Relaxed surfaces of Hf2Ag5F13 (C2/m)

Miller indices refer to the conventional cell with roughly a = 12.0 Å, b = 5.7 Å, c = 8.6 Å, beta = 97.5°. A slab's termination, or an adsorbate's site, needn't be the most stable one. Unless it was free, the lattice is the bulk crystal's, which may come from another functional.

A (20-1) slab (20 Ag, 52 F and 8 Hf atoms), relaxed in r2SCAN+rVV10 with the first 34 atoms held:
80
Lattice="10.2569 0 0 -3.3517 11.2374 0 0 0 24.8603" pbc="T T F"
F 0.284 1.869 10.736
F -0.415 4.211 10.736
F -1.392 7.487 10.736
F -2.091 9.83 10.736
Ag 2.021 3.662 10.988
Ag 0.345 9.281 10.988
F 5.087 0.15 11.097
F 4.338 2.661 11.097
F 3.411 5.768 11.097
F 2.662 8.28 11.097
Ag 5.471 4.691 11.53
Ag 3.795 10.31 11.53
F 8.359 1.089 11.754
F 7.59 3.668 11.754
F 6.683 6.708 11.754
F 5.914 9.287 11.754
Ag 0.546 0.163 12.43
Ag -1.13 5.782 12.43
F 2.084 2.276 13.106
F 1.315 4.856 13.106
F 0.408 7.895 13.106
F -0.361 10.474 13.106
Ag 4.203 1.254 13.33
Ag 2.527 6.872 13.33
F 6.263 0.176 13.764
F 5.336 3.283 13.764
F 4.587 5.795 13.764
F 3.66 8.902 13.764
Ag 7.653 2.283 13.872
Ag 5.977 7.901 13.872
F -0.168 1.734 14.124
F -0.867 4.076 14.124
F -1.844 7.352 14.124
F -2.543 9.695 14.124
Ag 2.932 3.937 7.649
F 5.716 0.331 8.205
F 4.975 2.928 8.226
F 4.072 5.914 8.193
F 3.29 8.498 8.228
Ag 4.336 10.49 8.722
Ag 6.11 4.897 8.803
F 7.301 6.893 8.845
F 8.976 1.242 8.866
F 8.214 3.868 8.85
F 6.475 9.505 8.889
Ag 1.038 0.289 9.04
F 2.735 2.115 9.062
F 1.774 5.346 9.075
Ag -0.632 5.949 9.05
F 1.042 7.649 9.245
F 0.029 11.028 9.252
Hf 4.641 1.348 9.512
Hf 2.95 7.037 9.512
F 6.654 1.989 9.98
F 4.981 7.581 9.985
Hf 8.642 2.573 10.369
Hf 6.965 8.202 10.374
Hf 1.031 3.372 14.492
Hf -0.643 8.98 14.486
F 3.019 3.956 14.881
F 1.341 9.601 14.875
Hf 5.033 4.597 15.348
Hf 3.372 10.145 15.349
F 6.293 6.154 15.608
F 5.28 9.533 15.615
F 7.9 0.599 15.785
F 6.939 3.83 15.799
Ag -1.621 5.655 15.821
Ag -3.303 11.233 15.81
F 1.459 2.077 16.01
F 0.697 4.703 15.995
F -0.153 7.677 15.972
F -0.979 10.289 16.015
Ag 3.564 1.048 16.058
Ag 1.986 6.692 16.138
F 4.699 3.017 16.634
F 3.032 8.684 16.632
F 5.602 0.03 16.667
F 3.958 5.613 16.655
Ag 6.741 2.008 17.212

A (20-1) slab with CO added as an adsorbate (20 Ag, 1 C, 52 F, 8 Hf and 1 O atoms), relaxed in r2SCAN+rVV10 with the first 41 atoms held:
82
Lattice="10.2569 0 0 -3.3517 11.2374 0 0 0 24.8603" pbc="T T F"
Ag 2.932 3.937 6.399
F 4.072 5.914 6.943
F 5.716 0.331 6.955
F 4.975 2.928 6.976
F 3.29 8.498 6.978
Ag 4.336 10.49 7.472
F 8.976 1.242 7.616
F 8.214 3.868 7.6
Ag 6.11 4.897 7.553
F 7.301 6.893 7.595
F 6.475 9.505 7.639
Ag 1.038 0.289 7.79
F 2.735 2.115 7.812
F 1.774 5.346 7.825
Ag -0.632 5.949 7.8
F 1.042 7.649 7.995
F 0.029 11.028 8.002
Hf 4.641 1.348 8.262
Hf 2.95 7.037 8.262
F 6.654 1.989 8.73
F 4.981 7.581 8.735
Hf 8.642 2.573 9.119
Hf 6.965 8.202 9.124
F 0.284 1.869 9.486
F -0.415 4.211 9.486
F -1.392 7.487 9.486
F -2.091 9.83 9.486
Ag 2.021 3.662 9.738
Ag 0.345 9.281 9.738
F 5.087 0.15 9.847
F 4.338 2.661 9.847
F 3.411 5.768 9.847
F 2.662 8.28 9.847
Ag 5.471 4.691 10.28
Ag 3.795 10.31 10.28
F 8.359 1.089 10.504
F 7.59 3.668 10.504
F 6.683 6.708 10.504
F 5.914 9.287 10.504
Ag 0.546 0.163 11.18
Ag -1.13 5.782 11.18
Ag 4.25 1.269 11.946
F 2.071 2.259 11.862
F 1.341 4.836 11.854
F 0.435 7.931 11.859
F -0.383 10.501 11.867
Ag 2.57 6.881 11.974
F 6.313 0.238 12.569
F 5.41 3.266 12.572
F 4.555 5.718 12.554
F 3.574 8.945 12.553
Ag 7.665 2.291 12.65
Ag 5.91 7.877 12.676
F -0.201 1.757 12.833
F -1.845 7.351 12.833
F -2.563 9.653 12.808
F -0.872 4.075 12.86
Hf 1.027 3.366 13.24
Hf -0.661 8.985 13.224
F 3.039 3.861 13.662
F 1.298 9.684 13.66
Hf 3.332 10.209 14.147
Hf 5.046 4.53 14.15
F 6.308 6.099 14.355
F 5.241 9.565 14.353
Ag 0.006 -0.001 14.504
F 7.856 0.649 14.639
F 6.939 3.755 14.643
Ag -1.617 5.64 14.554
Ag 3.505 1.047 14.669
F 0.725 4.742 14.704
F -0.141 7.672 14.688
F 1.389 2.067 14.767
Ag 2.041 6.737 14.803
F -1.061 10.276 14.75
F 5.55 0.165 15.394
F 4.729 2.924 15.402
F 3.95 5.571 15.424
F 2.981 8.762 15.447
Ag 6.745 2.013 16.25
C 7.525 2.23 18.065
O 7.998 2.36 19.081

A (20-1) slab (20 Ag, 52 F and 8 Hf atoms), relaxed in r2SCAN+rVV10 with the first 41 atoms held:
80
Lattice="10.2569 0 0 -3.3517 11.2374 0 0 0 24.8603" pbc="T T F"
Ag 2.932 3.937 6.399
F 4.072 5.914 6.943
F 5.716 0.331 6.955
F 4.975 2.928 6.976
F 3.29 8.498 6.978
Ag 4.336 10.49 7.472
F 8.976 1.242 7.616
F 8.214 3.868 7.6
Ag 6.11 4.897 7.553
F 7.301 6.893 7.595
F 6.475 9.505 7.639
Ag 1.038 0.289 7.79
F 2.735 2.115 7.812
F 1.774 5.346 7.825
Ag -0.632 5.949 7.8
F 1.042 7.649 7.995
F 0.029 11.028 8.002
Hf 4.641 1.348 8.262
Hf 2.95 7.037 8.262
F 6.654 1.989 8.73
F 4.981 7.581 8.735
Hf 8.642 2.573 9.119
Hf 6.965 8.202 9.124
F 0.284 1.869 9.486
F -0.415 4.211 9.486
F -1.392 7.487 9.486
F -2.091 9.83 9.486
Ag 2.021 3.662 9.738
Ag 0.345 9.281 9.738
F 5.087 0.15 9.847
F 4.338 2.661 9.847
F 3.411 5.768 9.847
F 2.662 8.28 9.847
Ag 5.471 4.691 10.28
Ag 3.795 10.31 10.28
F 8.359 1.089 10.504
F 7.59 3.668 10.504
F 6.683 6.708 10.504
F 5.914 9.287 10.504
Ag 0.546 0.163 11.18
Ag -1.13 5.782 11.18
F 0.435 7.907 11.844
F 2.032 2.242 11.883
F 1.234 4.801 11.861
F -0.274 10.519 11.893
Ag 4.297 1.309 12.015
Ag 2.538 6.85 11.989
F 4.489 5.634 12.455
Ag 5.88 7.869 12.525
F 3.521 8.971 12.477
Ag 7.665 2.279 12.65
F 6.402 0.279 12.823
F 5.482 3.253 12.782
F -1.854 7.382 12.764
F -2.516 9.702 12.771
F -0.259 1.695 12.915
F -0.96 4.018 12.896
Hf -0.647 8.988 13.207
Hf 0.971 3.329 13.267
F 2.959 3.938 13.652
F 1.333 9.525 13.705
Hf 4.926 4.666 14.207
Hf 3.368 10.021 14.23
F 6.104 6.304 14.268
F 5.267 9.327 14.255
Ag 8.528 5.727 14.529
Ag -3.304 11.114 14.593
F 1.446 2.025 14.743
F 0.625 4.675 14.738
F -0.278 7.667 14.716
F -1.013 10.298 14.724
Ag 3.594 1.05 14.777
Ag 1.85 6.685 14.817
F 8.009 0.231 15.045
F 6.818 4.16 14.965
Ag 6.823 2.024 15.411
F 4.63 3.038 15.418
F 2.206 11.209 15.438
F 3.808 5.662 15.47
F 3.019 8.561 15.492

A (20-1) slab (20 Ag, 52 F and 8 Hf atoms), relaxed in HSE06+D4 with the first 41 atoms held:
80
Lattice="10.2569 0 0 -3.3517 11.2374 0 0 0 24.8603" pbc="T T F"
Ag 2.932 3.937 6.399
F 4.072 5.914 6.943
F 5.716 0.331 6.955
F 4.975 2.928 6.976
F 3.29 8.498 6.978
Ag 4.336 10.49 7.472
F 8.976 1.242 7.616
F 8.214 3.868 7.6
Ag 6.11 4.897 7.553
F 7.301 6.893 7.595
F 6.475 9.505 7.639
Ag 1.038 0.289 7.79
F 2.735 2.115 7.812
F 1.774 5.346 7.825
Ag -0.632 5.949 7.8
F 1.042 7.649 7.995
F 0.029 11.028 8.002
Hf 4.641 1.348 8.262
Hf 2.95 7.037 8.262
F 6.654 1.989 8.73
F 4.981 7.581 8.735
Hf 8.642 2.573 9.119
Hf 6.965 8.202 9.124
F 0.284 1.869 9.486
F -0.415 4.211 9.486
F -1.392 7.487 9.486
F -2.091 9.83 9.486
Ag 2.021 3.662 9.738
Ag 0.345 9.281 9.738
F 5.087 0.15 9.847
F 4.338 2.661 9.847
F 3.411 5.768 9.847
F 2.662 8.28 9.847
Ag 5.471 4.691 10.28
Ag 3.795 10.31 10.28
F 8.359 1.089 10.504
F 7.59 3.668 10.504
F 6.683 6.708 10.504
F 5.914 9.287 10.504
Ag 0.546 0.163 11.18
Ag -1.13 5.782 11.18
F 2.068 2.287 11.977
F 1.308 4.817 11.956
F 0.453 7.941 11.951
F -0.304 10.489 11.978
Ag 4.268 1.286 12.072
Ag 2.586 6.87 12.059
F 4.553 5.655 12.662
Ag 5.937 7.887 12.736
F 3.571 8.961 12.689
Ag 7.69 2.286 12.756
F 6.34 0.273 12.862
F 5.454 3.211 12.887
F -1.812 7.349 12.903
F -2.514 9.69 12.881
F -0.197 1.733 12.956
F -0.899 4.075 12.985
Hf -0.636 8.982 13.323
Hf 1.008 3.367 13.361
F 3.004 3.908 13.815
F 1.324 9.606 13.832
Hf 3.349 10.138 14.35
Hf 4.997 4.584 14.35
F 6.221 6.188 14.474
F 5.255 9.473 14.485
Ag -1.677 5.682 14.746
Ag -3.332 11.184 14.722
F -0.216 7.683 14.84
F 1.386 2.071 14.888
F 0.677 4.708 14.852
F -1.043 10.272 14.857
F 7.906 0.511 14.967
F 6.885 3.916 14.991
Ag 3.501 1.046 15.067
Ag 1.898 6.705 15.322
F 5.544 0.028 15.64
F 4.639 3.02 15.649
F 3.916 5.62 15.636
F 3.021 8.698 15.663
Ag 6.707 2.001 16.291

A (20-1) slab with CO added as an adsorbate (20 Ag, 1 C, 52 F, 8 Hf and 1 O atoms), relaxed in HSE06+D4 with the first 41 atoms held:
82
Lattice="10.2569 0 0 -3.3517 11.2374 0 0 0 24.8603" pbc="T T F"
Ag 2.932 3.937 6.399
F 4.072 5.914 6.943
F 5.716 0.331 6.955
F 4.975 2.928 6.976
F 3.29 8.498 6.978
Ag 4.336 10.49 7.472
F 8.976 1.242 7.616
F 8.214 3.868 7.6
Ag 6.11 4.897 7.553
F 7.301 6.893 7.595
F 6.475 9.505 7.639
Ag 1.038 0.289 7.79
F 2.735 2.115 7.812
F 1.774 5.346 7.825
Ag -0.632 5.949 7.8
F 1.042 7.649 7.995
F 0.029 11.028 8.002
Hf 4.641 1.348 8.262
Hf 2.95 7.037 8.262
F 6.654 1.989 8.73
F 4.981 7.581 8.735
Hf 8.642 2.573 9.119
Hf 6.965 8.202 9.124
F 0.284 1.869 9.486
F -0.415 4.211 9.486
F -1.392 7.487 9.486
F -2.091 9.83 9.486
Ag 2.021 3.662 9.738
Ag 0.345 9.281 9.738
F 5.087 0.15 9.847
F 4.338 2.661 9.847
F 3.411 5.768 9.847
F 2.662 8.28 9.847
Ag 5.471 4.691 10.28
Ag 3.795 10.31 10.28
F 8.359 1.089 10.504
F 7.59 3.668 10.504
F 6.683 6.708 10.504
F 5.914 9.287 10.504
Ag 0.546 0.163 11.18
Ag -1.13 5.782 11.18
Ag 4.262 1.275 12.05
F 2.082 2.285 11.966
F 1.348 4.82 11.95
F 0.443 7.962 11.953
F -0.365 10.494 11.97
Ag 2.572 6.884 12.056
F 6.326 0.24 12.744
Ag 7.682 2.297 12.731
F 5.418 3.279 12.74
F 4.553 5.737 12.734
F 3.584 8.939 12.731
Ag 5.937 7.89 12.802
F -0.177 1.744 12.936
F -1.819 7.348 12.921
F -2.549 9.678 12.911
F -0.864 4.091 12.961
Hf 1.029 3.368 13.347
Hf -0.654 8.991 13.328
F 3.033 3.871 13.81
F 1.297 9.689 13.808
Hf 5.038 4.534 14.319
Hf 3.326 10.205 14.318
F 6.292 6.105 14.541
F 5.227 9.555 14.552
Ag -1.628 5.65 14.735
Ag 6.9 11.229 14.709
F 7.847 0.646 14.814
F 6.929 3.758 14.816
F 0.713 4.725 14.833
F -0.158 7.685 14.811
F 1.367 2.084 14.898
F -1.07 10.255 14.88
Ag 3.471 1.035 15.04
Ag 1.997 6.716 15.217
F 5.559 0.136 15.6
F 4.721 2.943 15.59
F 3.959 5.546 15.636
F 2.967 8.775 15.642
Ag 6.784 2.025 16.44
C 7.474 2.233 18.328
O 7.853 2.345 19.377
